Relaxed surfaces of ThSbRh (F-43m)

Miller indices refer to the conventional cell with roughly a = 6.7 Å. A slab's termination, or an adsorbate's site, needn't be the most stable one. Unless it was free, the lattice is the bulk crystal's, which may come from another functional.

A (100) slab (10 Rh, 10 Sb and 10 Th atoms), relaxed in r2SCAN+rVV10:
30
Lattice="6.6826 0 0 0 6.6826 0 0 0 32.3265" pbc="T T F"
Rh 1.671 5.012 8.421
Sb 3.413 0.071 9.484
Th 3.339 3.343 9.506
Sb 6.611 3.27 9.484
Th 0.002 6.68 9.506
Rh 1.671 1.671 11.191
Rh 5.012 5.012 11.191
Sb 6.679 0.004 12.816
Th 0.006 3.347 12.826
Sb 3.345 3.337 12.816
Th 3.336 6.677 12.826
Rh 5.012 1.671 14.483
Rh 1.671 5.012 14.504
Sb 3.342 0 16.163
Th 6.682 0 16.163
Th 3.342 3.341 16.163
Sb 6.682 3.341 16.163
Rh 1.671 1.671 17.823
Rh 5.012 5.012 17.844
Th 3.336 0.006 19.5
Th 0.006 3.336 19.5
Sb 3.345 3.345 19.51
Sb 6.679 6.679 19.51
Rh 5.012 1.671 21.135
Rh 1.671 5.012 21.135
Th 0.002 0.002 22.82
Th 3.339 3.339 22.82
Sb 6.611 3.413 22.843
Sb 3.413 6.611 22.843
Rh 1.671 1.671 23.905

A (100) slab (5 Rh, 5 Sb and 5 Th atoms), relaxed in r2SCAN+rVV10 with the first 6 atoms held:
15
Lattice="4.7253 0 0 0 4.7253 0 0 0 30.6558" pbc="T T F"
Th 0 0 12.822
Sb 2.363 2.363 12.822
Rh 0 2.363 14.493
Sb 0 0 16.163
Th 2.363 2.363 16.163
Rh 2.363 0 17.834
Rh 0 2.363 8.298
Sb 0 0 9.505
Th 2.363 2.363 9.473
Rh 2.363 0 11.199
Th 0 0 19.497
Sb 2.363 2.363 19.491
Rh 0 2.363 21.14
Th 2.363 2.363 22.762
Sb 0 0 22.877

A (110) slab (7 Rh, 7 Sb and 7 Th atoms), relaxed in r2SCAN+rVV10:
21
Lattice="4.7253 0 0 0 6.6826 0 0 0 29.7959" pbc="T T F"
Sb 0 3.361 7.715
Th 0 6.677 7.868
Rh 2.363 1.565 8.1
Th 2.363 3.295 10.106
Rh 0 5.135 10.133
Sb 2.363 6.618 10.218
Rh 2.363 1.678 12.546
Sb 0 3.366 12.521
Th 0 0.03 12.552
Sb 2.363 0.006 14.898
Th 2.363 3.35 14.898
Rh 0 5.034 14.898
Th 0 0.03 17.244
Rh 2.363 1.678 17.25
Sb 0 3.366 17.275
Sb 2.363 6.618 19.578
Th 2.363 3.295 19.69
Rh 0 5.135 19.662
Rh 2.363 1.565 21.696
Th 0 6.677 21.928
Sb 0 3.361 22.081

A (210) slab (10 Rh, 10 Sb and 10 Th atoms), relaxed in r2SCAN+rVV10 with the first 12 atoms held:
30
Lattice="6.6826 0 0 -3.3413 7.4714 0 0 0 29.8156" pbc="T T F"
Rh -1.671 3.736 12.293
Th 0 1.494 13.04
Sb 3.341 1.494 13.04
Rh 1.671 6.724 13.787
Sb 0 4.483 14.534
Th 3.341 4.483 14.534
Rh 1.671 2.241 15.281
Sb 0 0 16.028
Th 3.341 0 16.028
Rh -1.671 5.23 16.776
Th 0 2.989 17.523
Sb 3.341 2.989 17.523
Rh 5.086 1.813 8.254
Sb -0.095 7.305 8.45
Th 3.338 7.421 8.638
Rh 1.734 5.258 9.635
Th 3.387 2.924 10.033
Sb 0.078 2.998 9.994
Rh 1.629 0.747 10.846
Th 0.068 5.969 11.496
Sb 3.43 5.954 11.599
Rh 4.937 0.781 18.34
Sb 0.076 6.006 18.968
Th 3.405 6.006 19.038
Rh 1.618 3.756 19.744
Sb 0.07 1.495 20.577
Th 3.427 1.546 20.555
Rh -1.542 6.603 21.019
Th -0.034 4.441 21.832
Sb 3.291 4.517 22.015

A (100) slab (14 Rh, 14 Sb and 14 Th atoms), relaxed in r2SCAN+rVV10 with the first 8 atoms held:
42
Lattice="6.6826 0 0 0 6.6826 0 0 0 39.0091" pbc="T T F"
Rh 1.671 1.671 17.834
Rh 5.012 5.012 17.834
Sb 0 0 19.505
Th 3.341 0 19.505
Th 0 3.341 19.505
Sb 3.341 3.341 19.505
Rh 5.012 1.671 21.175
Rh 1.671 5.012 21.175
Rh 1.671 5.012 8.425
Sb 3.412 0.071 9.487
Th 3.34 3.343 9.507
Sb 6.612 3.27 9.487
Th 0.001 6.681 9.507
Rh 1.671 1.671 11.192
Rh 5.012 5.012 11.192
Sb 6.678 0.004 12.816
Th 0.006 3.347 12.829
Sb 3.346 3.337 12.816
Th 3.335 6.677 12.829
Rh 5.012 1.671 14.486
Rh 1.671 5.012 14.506
Th -0.001 0.001 16.163
Sb 3.342 0 16.167
Sb 0 3.341 16.167
Th 3.342 3.341 16.163
Th -0.001 -0.001 22.846
Sb 3.342 0 22.842
Sb 0 3.342 22.842
Th 3.342 3.342 22.846
Rh 1.671 1.671 24.503
Rh 5.012 5.012 24.523
Th 3.335 0.006 26.18
Th 0.006 3.335 26.18
Sb 3.346 3.346 26.193
Sb 6.678 6.678 26.193
Rh 5.012 1.671 27.817
Rh 1.671 5.012 27.817
Th 0.001 0.001 29.502
Th 3.34 3.34 29.502
Sb 6.612 3.412 29.522
Sb 3.412 6.612 29.522
Rh 1.671 1.671 30.584
